Relaxed structures: amorphous Ta56Ni24Ti20

A learned potential made each cell by melting and quenching, and DFT then relaxed it at 0 K.

A cell of the glass, with its volume free (24 Ni, 56 Ta and 20 Ti atoms), relaxed in r2SCAN:
100
Lattice="11.7612 0 0 0 11.7612 0 0 0 11.7612" pbc="T T T"
Ti 5.794 6.125 0.117
Ta 11.688 11.349 0.347
Ta 10.826 8.389 0.368
Ta 1.931 8.64 0.483
Ni 9.263 0.605 0.628
Ni 11.247 2.078 0.655
Ta 5.015 8.874 0.799
Ta 7.208 10.755 0.762
Ta 7.93 4.77 1.118
Ta 2.904 11.183 1.063
Ti 10.892 4.387 1.479
Ti 4.046 1.949 1.611
Ta 6.961 1.789 1.68
Ni 9.45 9.975 1.657
Ni 5.224 4.302 1.825
Ti 3.548 6.377 1.934
Ta 1.221 1.42 2.234
Ni 9.255 2.606 2.209
Ta 1.895 4.109 2.215
Ta 9.382 6.809 2.294
Ni 6.491 6.574 2.428
Ta 0.609 6.901 2.405
Ta 0.576 10.19 2.597
Ta 5.308 11.093 2.704
Ti 10.43 0.481 2.851
Ti 7.268 8.816 2.921
Ta 2.986 9.067 3.132
Ti 8.009 11.394 3.368
Ni 9.291 4.62 3.567
Ni 5.15 8.29 3.653
Ta 6.994 4.045 3.811
Ta 10.121 8.875 3.846
Ta 2.971 0.188 3.894
Ni 5.863 1.484 4.036
Ta 11.333 3.305 4.06
Ta 4.181 3.352 4.109
Ni 0.353 0.487 4.511
Ni 0.83 7.947 4.548
Ta 2.093 5.51 4.622
Ta 5.1 5.985 4.658
Ta 8.595 1.788 4.766
Ta 10.9 6.11 4.894
Ti 8.108 6.737 4.917
Ta 1.84 2.525 5.205
Ti 1.072 10.028 5.342
Ni 3.233 7.814 5.364
Ni 8.115 9.36 5.476
Ti 4.061 10.264 5.58
Ta 9.85 11.14 5.651
Ta 6.654 11.599 5.795
Ta 9.196 3.894 6.212
Ta 5.974 8.416 6.153
Ta 4.069 1.42 6.422
Ti 6.215 2.925 6.367
Ni 1.893 0.216 6.504
Ta 10.387 8.572 6.563
Ta 11.243 1.614 6.658
Ta 0.439 4.391 6.728
Ta 3.585 4.327 6.753
Ti 1.129 7.215 6.882
Ta 6.669 5.705 6.986
Ni 2.677 9.46 7.428
Ni 8.023 7.765 7.499
Ta 9.827 6.019 7.604
Ti 8.752 1.206 7.813
Ta 3.858 7.245 7.779
Ni 5.152 10.123 7.886
Ti 7.777 10.087 8.031
Ta 0.554 10.466 8
Ta 1.644 2.361 8.282
Ni 10.012 10.944 8.326
Ta 6.1 0.661 8.494
Ti 3.169 0.082 8.694
Ta 7.523 3.331 8.674
Ta 10.544 3.519 8.825
Ta 4.225 2.573 9.12
Ti 2.22 5.052 9.092
Ni 0.022 5.879 9.118
Ta 5.157 5.132 9.186
Ti 9.811 8.135 9.425
Ta 6.133 7.89 9.457
Ta 1.257 7.985 9.545
Ti 11.117 1.032 9.832
Ta 7.874 5.673 9.928
Ta 3.806 9.598 9.97
Ni 11.383 9.924 10.162
Ni 6.425 10.271 10.22
Ni 1.75 10.967 10.394
Ni 7.487 0.905 10.616
Ti 9.097 10.645 10.611
Ta 3.615 6.973 10.688
Ni 0.309 3.651 10.808
Ta 10.185 5.799 11.09
Ti 1.975 1.736 11.169
Ta 9.085 2.891 11.151
Ta 6.176 3.274 11.191
Ta 4.979 0.438 11.277
Ta 3.503 4.214 11.507
Ta 1.192 5.945 11.673
Ta 7.963 7.955 11.734

A cell of the glass, with its volume free (24 Ni, 56 Ta and 20 Ti atoms), relaxed in r2SCAN:
100
Lattice="11.7513 0 0 0 11.7513 0 0 0 11.7513" pbc="T T T"
Ni 1.166 1.681 0.077
Ni 8.228 3.68 0.244
Ti 1.766 7.031 0.372
Ti 3.447 2.334 0.736
Ta 10.256 5.652 0.818
Ti 10.413 2.774 0.949
Ta 11.357 11.445 0.937
Ta 10.926 8.533 0.967
Ni 7.938 1.474 1.199
Ta 8.386 10.805 1.242
Ta 8.379 7.777 1.276
Ni 1.722 9.486 1.306
Ta 5.927 3.656 1.481
Ta 4.522 9.436 1.622
Ta 5.67 0.553 1.802
Ti 5.851 6.695 1.81
Ta 3.469 4.842 2.319
Ni 8.063 5.157 2.314
Ni 3.16 7.353 2.254
Ta 2.916 0.012 2.358
Ta 0.999 2.066 2.646
Ta 0.78 5.195 2.58
Ni 6.742 9.302 2.647
Ta 9.999 0.826 3.105
Ta 0.746 7.967 3.213
Ti 7.783 2.818 3.257
Ta 9.969 6.667 3.382
Ni 2.834 9.457 3.388
Ta 9.672 9.481 3.355
Ta 4.301 2.328 3.586
Ta 10.578 3.621 3.817
Ta 0.429 10.771 3.807
Ni 7.476 7.043 3.865
Ta 7.528 11.677 3.86
Ta 5.951 4.891 4.02
Ta 4.898 7.823 4.243
Ta 4.945 10.825 4.454
Ti 2.642 6.35 4.705
Ta 1.763 3.523 4.941
Ta 2.449 0.625 5.05
Ti 7.292 9.157 5.092
Ni 5.948 1.49 5.33
Ta 11.729 5.79 5.28
Ta 11.572 1.396 5.351
Ta 8.7 4.958 5.385
Ta 8.815 1.949 5.619
Ni 4.235 4.721 5.731
Ti 11.505 8.632 5.664
Ta 2.62 9.244 5.702
Ta 9.678 10.91 5.662
Ta 9.163 7.6 6.181
Ta 6.385 6.532 6.389
Ti 6.685 3.597 6.463
Ti 6.928 11.374 6.692
Ti 4.001 2.526 6.755
Ta 5.242 9.103 6.783
Ta 0.673 10.898 6.946
Ta 10.914 3.653 6.963
Ni 3.895 6.804 6.98
Ni 1.552 7.314 6.958
Ti 3.876 11.436 7.144
Ta 2.038 4.828 7.263
Ta 1.402 1.814 7.643
Ta 10.162 0.896 7.866
Ta 10.957 6.361 7.916
Ni 8.682 3.05 8.072
Ni 3.238 8.788 8.201
Ti 10.164 9.641 8.159
Ta 8.039 5.668 8.264
Ta 7.597 8.763 8.267
Ti 6.32 1.716 8.419
Ta 4.961 4.651 8.438
Ti 0.786 8.583 8.795
Ni 8.127 11.362 8.788
Ni 2.296 10.734 9.121
Ni 0.562 4.577 9.198
Ta 5.394 7.368 9.204
Ta 5.506 10.599 9.302
Ta 3.7 0.999 9.359
Ta 2.6 6.382 9.437
Ti 2.79 3.352 9.7
Ni 7.116 3.785 9.746
Ta 0.022 11.483 9.76
Ta 11.505 2.432 9.96
Ta 9.792 4.582 10.074
Ti 9.436 7.438 10.187
Ta 8.768 1.638 10.458
Ni 0.022 6.566 10.51
Ti 3.349 8.99 10.631
Ta 9.417 10.161 10.688
Ni 0.631 9.363 10.936
Ta 5.749 2.137 10.953
Ni 7.04 11.626 11.045
Ta 7.213 5.895 11.216
Ta 4.349 4.887 11.267
Ti 6.601 8.877 11.314
Ti 2.274 11.349 11.536
Ni 4.616 11.34 11.584
Ta 1.186 4.366 11.719
Ni 4.468 7.296 11.709

A cell of the glass, with its volume free (24 Ni, 56 Ta and 20 Ti atoms), relaxed in r2SCAN:
100
Lattice="11.7505 0 0 0 11.7505 0 0 0 11.7505" pbc="T T T"
Ni 11.722 2.395 0.09
Ti 10.2 9.532 0.45
Ta 6.913 4.8 0.534
Ta 3.957 4.906 0.468
Ti 8.431 7.148 0.553
Ta 2.88 1.934 0.946
Ta 9.781 4.215 0.884
Ni 5.865 7.207 0.948
Ta 11.159 6.732 0.996
Ta 1.086 4.42 1.15
Ta 7.361 9.611 1.129
Ni 7.46 0.967 1.403
Ti 5.154 11.642 1.618
Ni 9.891 1.912 1.864
Ta 2.367 6.958 1.937
Ta 5.383 2.799 1.966
Ta 2.525 10.753 1.98
Ni 11.186 11.519 2.301
Ti 4.61 8.829 2.384
Ti 0.654 1.899 2.491
Ta 0.309 9.173 2.461
Ti 8.9 11.245 2.843
Ta 5.46 5.648 2.912
Ta 9.481 8.442 2.9
Ta 7.999 3.222 3.002
Ta 8.751 5.867 3.102
Ni 6.992 7.63 3.065
Ta 2.9 4.094 3.17
Ta 11.01 4.217 3.43
Ni 6.593 9.973 3.48
Ta 3.508 1.364 3.728
Ta 6.56 0.768 3.926
Ti 0.315 6.749 3.867
Ni 3.341 6.608 4.156
Ta 10.18 1.429 4.389
Ta 1.078 11.573 4.358
Ta 2.082 8.705 4.489
Ta 4.064 10.595 4.542
Ta 5.53 3.312 4.609
Ti 5.311 7.853 4.888
Ti 10.813 9.82 5.021
Ta 0.869 2.603 5.165
Ni 9.458 4.145 5.344
Ta 8.038 8.792 5.444
Ta 9.91 6.806 5.539
Ni 4.696 5.377 5.647
Ti 7.388 5.608 5.58
Ti 2.208 5.225 5.759
Ti 7.847 2.524 5.898
Ni 6.189 10.34 5.854
Ni 3.393 3.01 5.977
Ni 11.728 4.909 5.963
Ta 8.542 11.594 6.108
Ta 5.445 0.912 6.331
Ti 2.607 0.721 6.406
Ta 11.447 0.413 6.944
Ta 3.259 7.54 6.907
Ta 0.325 7.621 6.91
Ta 1.434 10.061 6.884
Ni 9.95 2.355 7.081
Ni 5.728 3.555 7.055
Ni 6.061 8.17 7.077
Ti 9.911 9.521 7.514
Ta 4.193 10.3 7.583
Ni 7.894 4.314 7.817
Ni 3.564 4.547 7.81
Ti 10.295 4.976 7.824
Ti 5.661 5.996 7.812
Ta 1.062 2.91 7.878
Ta 8.381 7.264 7.988
Ta 7.074 10.152 8.275
Ta 4.084 2.103 8.393
Ta 1.357 5.642 8.46
Ta 7.112 1.89 8.655
Ta 9.307 0.235 8.928
Ta 2.028 0.215 9.057
Ni 4.695 8.376 9.071
Ta 2.077 8.528 9.154
Ni 5.154 0.03 9.265
Ni 9.54 2.964 9.374
Ta 11.484 10.342 9.549
Ni 11.512 1.459 9.625
Ni 3.721 6.147 9.633
Ta 5.646 4.297 9.74
Ta 10.996 7.334 9.776
Ta 8.543 5.399 10.079
Ta 8.735 9.137 10.127
Ta 2.46 3.498 10.248
Ta 11.404 4.386 10.329
Ti 6.378 7.167 10.303
Ta 7.147 11.645 10.846
Ni 5.814 9.586 10.89
Ta 5.122 2.104 11.075
Ti 1.665 6.307 11.053
Ta 3.645 10.989 11.118
Ti 8.029 2.555 11.279
Ta 3.86 7.984 11.471
Ta 1.234 8.976 11.627
Ta 0.791 0.04 11.749
Ti 9.814 0.463 11.719

A cell of the glass, with its volume free (24 Ni, 56 Ta and 20 Ti atoms), relaxed in r2SCAN:
100
Lattice="11.7546 0 0 0 11.7546 0 0 0 11.7546" pbc="T T T"
Ti 11.42 4.553 0.225
Ni 6.402 3.678 0.355
Ta 5.243 5.858 0.423
Ni 6.833 10.195 0.685
Ta 7.091 1.057 0.805
Ni 11.456 2.171 0.824
Ta 11.169 9.271 0.774
Ti 8.324 5.64 0.881
Ta 5.138 8.516 1.129
Ta 2.271 9.903 1.127
Ta 2.234 1.338 1.413
Ni 3.713 4.014 1.512
Ta 8.346 8.183 1.593
Ta 4.721 11.392 1.586
Ti 9.039 11.01 1.795
Ni 9.536 1.603 2.144
Ta 10.952 6.792 2.094
Ti 1.405 4.364 2.218
Ti 2.986 6.878 2.195
Ti 7.742 3.326 2.449
Ta 11.75 11.304 2.505
Ni 5.864 4.809 2.587
Ta 4.965 2.217 2.79
Ta 10.428 4.331 3.139
Ti 5.671 7.124 3.405
Ti 3.946 9.286 3.399
Ta 6.799 9.732 3.384
Ta 1.07 8.838 3.454
Ta 7.296 0.876 3.643
Ta 0.064 1.961 3.588
Ni 2.511 2.644 3.624
Ta 8.337 6.02 3.578
Ta 2.556 0.003 3.68
Ta 9.984 9.174 3.769
Ni 1.159 6.183 3.975
Ta 3.818 4.663 4.127
Ni 9.104 2.683 4.463
Ti 9.777 0.303 4.694
Ti 5.14 11.556 4.728
Ta 6.45 3.552 4.89
Ta 3.287 7.145 5.082
Ti 0.983 4.142 5.23
Ni 6.029 5.928 5.42
Ta 10.748 6.613 5.357
Ni 2.772 9.704 5.448
Ta 0.384 11.11 5.443
Ta 8.046 7.817 5.571
Ni 1.658 1.696 5.754
Ta 4.104 2.358 5.768
Ni 0.891 8.219 5.835
Ta 7.837 10.671 5.88
Ta 5.483 9.027 6.014
Ta 8.769 4.653 6.089
Ti 7.938 1.663 6.528
Ta 11.01 2.25 6.55
Ta 10.346 9.221 6.637
Ti 3.112 11.658 6.611
Ni 1.559 6.007 6.716
Ta 3.927 5.112 7.094
Ti 5.766 0.006 7.478
Ti 3.066 8.352 7.588
Ni 1.096 9.894 7.579
Ta 6.293 3.824 7.659
Ti 11.145 4.77 7.68
Ta 6.293 6.756 7.73
Ti 1.802 3.306 7.813
Ta 10.15 0.035 7.965
Ta 9.126 6.702 8.02
Ta 7.83 9.31 8.242
Ta 0.22 7.343 8.293
Ta 1.201 0.528 8.527
Ni 7.847 0.204 8.628
Ta 9.007 3.092 8.603
Ni 3.618 10.729 8.648
Ta 4.069 1.864 8.748
Ni 5.332 9.142 8.651
Ni 2.431 6.397 9.146
Ta 10.856 9.515 9.508
Ta 11.321 2.493 9.606
Ta 6.758 2.204 9.832
Ta 4.429 4.412 9.836
Ni 0.794 4.846 9.782
Ti 4.503 7.202 9.813
Ni 10.101 5.03 10.005
Ti 7.389 5.144 10.01
Ta 1.772 9.352 10.043
Ta 5.894 11.283 10.31
Ta 6.951 7.883 10.643
Ta 1.978 2.715 10.737
Ta 3.021 0.009 10.826
Ta 9.677 7.322 10.836
Ti 9.349 0.84 10.852
Ni 4.228 9.528 10.86
Ta 8.647 10.068 10.882
Ta 0.261 11.733 11.23
Ta 0.697 7.07 11.302
Ni 2.517 5.192 11.531
Ta 4.612 2.047 11.627
Ni 3.067 7.548 11.62
Ta 9.025 3.167 11.687

A cell of the glass, with its volume free (24 Ni, 56 Ta and 20 Ti atoms), relaxed in r2SCAN:
100
Lattice="11.756 0 0 0 11.756 0 0 0 11.756" pbc="T T T"
Ti 10.17 1.981 0.05
Ti 1.333 2.056 0.03
Ta 7.406 3.816 0.027
Ta 9.505 10.827 0.188
Ta 7.065 6.726 0.386
Ti 2.385 11.051 0.379
Ta 9.777 5.225 0.474
Ta 0.025 8.972 0.84
Ta 4.889 4.903 1.308
Ta 7.343 0.715 1.411
Ti 4.085 1.641 1.371
Ti 5.03 10.146 1.489
Ti 0.605 6.023 1.553
Ta 2.631 8.453 1.721
Ti 11.669 0.134 1.772
Ni 8.973 3.095 1.821
Ni 2.21 3.877 1.757
Ti 9.716 7.666 2.049
Ta 11.427 3.002 2.384
Ti 7.811 5.301 2.546
Ta 7.673 9.853 2.496
Ni 9.559 0.773 2.689
Ta 6.337 2.907 2.716
Ta 5.439 7.589 2.72
Ni 3.34 10.865 2.788
Ta 2.031 1.391 2.983
Ni 1.141 10.278 3.096
Ta 3.189 6.132 3.235
Ta 10.402 5.405 3.547
Ta 0.513 7.804 3.562
Ta 5.021 0.684 3.74
Ta 10.222 10.05 3.706
Ta 3.859 3.303 3.765
Ni 7.414 0.339 4.115
Ta 7.789 7.613 4.138
Ta 8.699 3.068 4.201
Ti 1.36 4.511 4.211
Ni 3.062 8.73 4.333
Ta 5.801 5.155 4.381
Ta 5.326 9.792 4.468
Ta 0.184 0.502 4.739
Ta 2.731 11.249 5.247
Ti 9.487 0.759 5.295
Ta 10.185 7.781 5.501
Ni 0.763 9.524 5.494
Ta 7.924 9.978 5.633
Ta 11.068 3.496 5.693
Ni 0.031 6.037 5.702
Ni 4.034 1.794 5.831
Ta 8.358 5.352 5.753
Ti 2.298 6.929 5.783
Ta 6.39 2.744 5.884
Ta 5.377 7.479 5.992
Ni 5.65 0.061 6.123
Ti 3.778 4.503 6.303
Ta 1.757 2.176 6.479
Ta 10.286 10.265 6.954
Ni 11.164 1.299 7.099
Ni 1.457 4.736 7.054
Ta 7.877 0.578 7.331
Ta 9.08 3.158 7.344
Ta 8.025 7.713 7.297
Ta 3.099 9.174 7.268
Ti 1.008 11.149 7.497
Ta 6.157 5.308 7.561
Ta 5.783 9.757 7.564
Ti 10.503 5.658 7.714
Ta 0.634 7.999 7.79
Ti 3.524 0.342 7.901
Ni 4.775 2.639 7.995
Ta 3.529 6.644 8.543
Ni 10.005 7.92 8.548
Ta 11.717 3.379 8.829
Ta 5.828 0.341 9.031
Ta 7.026 3.062 8.963
Ta 8.293 10.181 9.046
Ni 1.206 1.281 9.106
Ta 2.848 3.489 9.056
Ta 10.275 0.62 9.209
Ni 1.231 5.655 9.199
Ta 6.234 7.67 9.392
Ti 8.286 5.653 9.622
Ni 1.958 10.675 9.626
Ta 11.228 9.721 9.794
Ni 9.542 3.504 10.009
Ti 4.238 9.913 9.995
Ta 5.307 5.084 10.239
Ni 3.298 0.982 10.391
Ta 7.91 0.95 10.513
Ta 11.35 6.789 10.512
Ta 1.949 8.241 10.51
Ta 9.027 8.153 10.939
Ti 5.363 2.329 11.017
Ni 0.167 11.693 11.096
Ti 2.513 5.531 11.308
Ni 0.253 4.244 11.383
Ta 6.871 9.774 11.43
Ni 3.358 3.343 11.457
Ni 5.23 11.735 11.501
Ta 4.452 7.56 11.552

A cell of the glass, with its volume free (24 Ni, 56 Ta and 20 Ti atoms), relaxed in r2SCAN:
100
Lattice="11.7497 0 0 0 11.7497 0 0 0 11.7497" pbc="T T T"
Ta 5.46 0.911 0.094
Ta 10.912 4.53 0.341
Ti 4.352 8.351 0.437
Ni 8.122 2.172 0.592
Ta 4.153 3.485 0.591
Ti 8.153 4.748 0.563
Ti 10.468 1.314 0.728
Ta 10.182 10.131 0.85
Ta 1.454 9.066 1.056
Ta 6.731 9.643 1.31
Ni 5.812 5.046 1.463
Ni 0.927 6.236 1.481
Ta 8.861 7.413 1.525
Ta 3.847 10.776 1.48
Ta 3.371 6.214 1.55
Ta 1.223 0.164 1.943
Ta 1.158 3.357 1.936
Ta 3.575 1.579 2.395
Ta 6.304 2.694 2.365
Ti 6.236 7.026 2.46
Ta 8.659 0.326 2.684
Ta 9.478 3.165 2.752
Ni 11.321 1.528 3.043
Ni 7.944 4.989 2.996
Ta 10.801 5.681 3.027
Ta 10.869 8.495 3.033
Ti 3.656 4.217 3.297
Ti 4.431 8.871 3.275
Ni 1.68 9.837 3.439
Ta 5.934 11.651 3.478
Ti 7.957 9.371 3.619
Ti 1.688 7.485 3.679
Ni 1.586 5.131 4.176
Ti 11.064 10.993 4.196
Ni 11.406 3.659 4.344
Ni 3.87 6.506 4.346
Ti 3.157 11.482 4.33
Ta 8.601 6.865 4.489
Ta 1.738 2.317 4.581
Ta 6.068 4.888 4.601
Ta 7.549 2.13 4.767
Ni 6.103 7.543 4.751
Ta 4.708 2.247 4.857
Ti 10.279 1.657 5.229
Ni 11.394 6.829 5.253
Ni 3.13 8.848 5.317
Ni 5.418 9.943 5.348
Ti 8.386 11.285 5.513
Ti 9.09 4.206 5.607
Ta 9.915 8.881 5.862
Ti 0.906 9.345 5.929
Ni 1.123 0.343 6.099
Ti 3.471 4.512 6.112
Ni 2.014 6.789 6.157
Ti 7.232 8.794 6.448
Ta 0.421 4.722 6.512
Ta 5.963 0.377 6.606
Ni 6.927 5.94 6.657
Ta 4.603 7.319 6.721
Ta 3.41 10.799 6.919
Ta 6.157 3.295 7.057
Ta 3.048 1.903 7.157
Ta 10.748 11.196 7.191
Ta 9.307 6.486 7.29
Ta 8.601 1.715 7.475
Ta 11.353 2.24 7.775
Ni 9.556 4.161 8.011
Ta 0.07 7.366 8.006
Ni 5.335 9.605 7.972
Ni 5.128 5.456 8.242
Ta 2.499 8.645 8.233
Ta 7.804 10.83 8.394
Ta 2.605 5.66 8.484
Ta 1.419 0.16 8.789
Ni 1.799 3.248 8.76
Ta 6.942 7.585 8.815
Ti 9.568 8.889 8.777
Ta 4.552 0.332 9.105
Ti 7.292 4.623 9.194
Ta 11.577 4.948 9.347
Ta 4.358 3.139 9.479
Ti 6.953 1.591 9.624
Ni 4.453 7.846 9.564
Ta 10.179 0.2 9.763
Ta 0.258 9.558 9.924
Ta 9.192 6.294 10.144
Ta 9.371 2.963 10.237
Ta 5.924 9.904 10.448
Ta 0.285 2.338 10.566
Ta 2.976 10.256 10.589
Ti 4.596 5.683 10.692
Ta 1.999 7.278 10.663
Ni 8.532 8.966 10.92
Ta 2.008 4.543 11.138
Ni 6.411 3.5 11.226
Ta 2.702 1.386 11.319
Ta 6.759 7.093 11.435
Ni 0.55 11.528 11.395
Ta 8.058 11.555 11.533
Ta 11.126 7.473 11.664
